Relaxed structures from a DFT study of the gas-phase oxidative addition Ni(CO)3 + Si2H6 → Ni(SiH3)2(CO)3

They can include metastable forms and fragments. Learned potentials proposed many of the starting structures.

A free molecule (3 C, 6 H, 1 Ni, 3 O and 2 Si atoms, singlet), relaxed in ωB97X-D3(BJ):
15
pbc="F F F"
Ni -0.746 -0.282 0.182
C -1.711 1.147 0.842
O -2.264 2.046 1.258
C -0.933 -1.599 1.418
O -1.062 -2.423 2.19
C -1.444 -0.977 -1.379
O -1.831 -1.41 -2.354
Si 1.501 -0.526 0.673
H 2.603 0.26 0.052
H 1.83 -1.951 0.395
H 1.632 -0.294 2.138
Si 0.482 1.207 -1.087
H 1.388 0.64 -2.121
H 1.187 2.301 -0.369
H -0.632 1.863 -1.837

The reactants' complex (3 C, 6 H, 1 Ni, 3 O and 2 Si atoms, singlet), relaxed in ωB97X-D3(BJ):
15
pbc="F F F"
Ni -0.726 1.053 0.008
C -1.475 0.143 -1.371
O -1.976 -0.407 -2.232
C -1.243 0.432 1.655
O -1.623 0.082 2.669
C -1.138 2.837 -0.142
O -1.412 3.935 -0.243
Si 0.81 -2.071 0.361
H 0.626 -1.954 1.831
H 1.838 -3.115 0.095
H -0.473 -2.494 -0.256
Si 1.489 -0.019 -0.483
H 1.578 -0.013 -1.965
H 2.856 0.26 0.04
H 0.87 1.333 0.032
